Relaxed structures: R3m InSe(0001) on Ama2 Sr2SnS4(010)

10 cells of InSe(0001) on 2 of Sr2SnS4(010), with [10-10] along [001]; the film is strained by +4.4% and −0.6% in the plane and −1.2% along its normal. The learned potential PET-MAD placed the film on the substrate, for up to three pairs of terminations. DFT then relaxed up to 6 Å on each side of the interface, with the rest of the substrate held and the rest of the film rigid, and the same atoms of each slab alone.

The strained slab of R3m InSe(0001) alone (60 In and 60 Se atoms), relaxed in r2SCAN+rVV10:
120
Lattice="7.2748 0 0 0 19.9885 0 0 0 35.84" pbc="T T F"
Se 3.47 1.123 6.97
Se 7.107 3.122 6.969
Se 3.469 5.12 6.969
Se 7.105 7.12 6.97
Se 3.469 9.119 6.97
Se 7.106 11.117 6.969
Se 3.469 13.116 6.969
Se 7.106 15.115 6.968
Se 3.469 17.113 6.968
Se 7.106 19.112 6.97
In 1.083 1.123 8.197
In 4.721 3.121 8.197
In 1.082 5.121 8.196
In 4.72 7.119 8.197
In 1.082 9.119 8.196
In 4.72 11.117 8.197
In 1.083 13.116 8.196
In 4.72 15.115 8.197
In 1.082 17.112 8.198
In 4.719 19.112 8.197
In 1.082 1.125 10.992
In 4.719 3.124 10.992
In 1.081 5.123 10.992
In 4.718 7.122 10.992
In 1.081 9.121 10.992
In 4.718 11.119 10.991
In 1.082 13.117 10.991
In 4.718 15.117 10.992
In 1.081 17.116 10.992
In 4.72 19.114 10.992
Se 3.467 1.126 12.215
Se 7.104 3.125 12.215
Se 3.467 5.123 12.215
Se 7.104 7.122 12.215
Se 3.467 9.121 12.215
Se 7.104 11.12 12.215
Se 3.467 13.119 12.215
Se 7.104 15.118 12.215
Se 3.467 17.116 12.215
Se 7.104 19.115 12.215
Se 5.879 1.129 15.296
Se 2.242 3.128 15.296
Se 5.879 5.127 15.296
Se 2.242 7.126 15.296
Se 5.879 9.125 15.296
Se 2.242 11.123 15.296
Se 5.879 13.122 15.296
Se 2.242 15.121 15.296
Se 5.879 17.12 15.296
Se 2.242 19.119 15.296
In 3.493 1.129 16.521
In 7.13 3.128 16.521
In 3.493 5.127 16.521
In 7.13 7.125 16.521
In 3.493 9.124 16.521
In 7.13 11.123 16.521
In 3.493 13.122 16.521
In 7.13 15.121 16.521
In 3.493 17.12 16.521
In 7.13 19.119 16.521
In 3.503 1.125 19.316
In 7.141 3.124 19.316
In 3.503 5.123 19.316
In 7.141 7.122 19.316
In 3.503 9.121 19.316
In 7.141 11.12 19.316
In 3.503 13.119 19.316
In 7.141 15.117 19.316
In 3.503 17.116 19.316
In 7.141 19.115 19.316
Se 5.892 1.126 20.542
Se 2.254 3.125 20.542
Se 5.892 5.123 20.542
Se 2.254 7.122 20.542
Se 5.892 9.121 20.542
Se 2.254 11.12 20.542
Se 5.892 13.119 20.542
Se 2.254 15.118 20.542
Se 5.892 17.116 20.542
Se 2.254 19.115 20.542
Se 1.029 1.129 23.623
Se 4.667 3.128 23.623
Se 1.029 5.127 23.623
Se 4.667 7.126 23.623
Se 1.029 9.125 23.623
Se 4.667 11.123 23.623
Se 1.029 13.122 23.623
Se 4.667 15.121 23.623
Se 1.029 17.12 23.623
Se 4.667 19.119 23.623
In 5.918 1.129 24.848
In 2.28 3.128 24.848
In 5.918 5.127 24.848
In 2.28 7.125 24.848
In 5.918 9.124 24.848
In 2.28 11.123 24.848
In 5.918 13.122 24.848
In 2.28 15.121 24.848
In 5.918 17.12 24.848
In 2.28 19.119 24.848
In 5.913 1.126 27.643
In 2.276 3.125 27.643
In 5.913 5.124 27.643
In 2.276 7.123 27.643
In 5.913 9.121 27.643
In 2.276 11.12 27.643
In 5.913 13.119 27.643
In 2.276 15.118 27.643
In 5.913 17.117 27.643
In 2.276 19.116 27.643
Se 1.026 1.127 28.872
Se 4.663 3.126 28.872
Se 1.026 5.125 28.872
Se 4.663 7.124 28.872
Se 1.026 9.123 28.872
Se 4.663 11.121 28.872
Se 1.026 13.12 28.872
Se 4.663 15.119 28.872
Se 1.026 17.118 28.872
Se 4.663 19.117 28.872
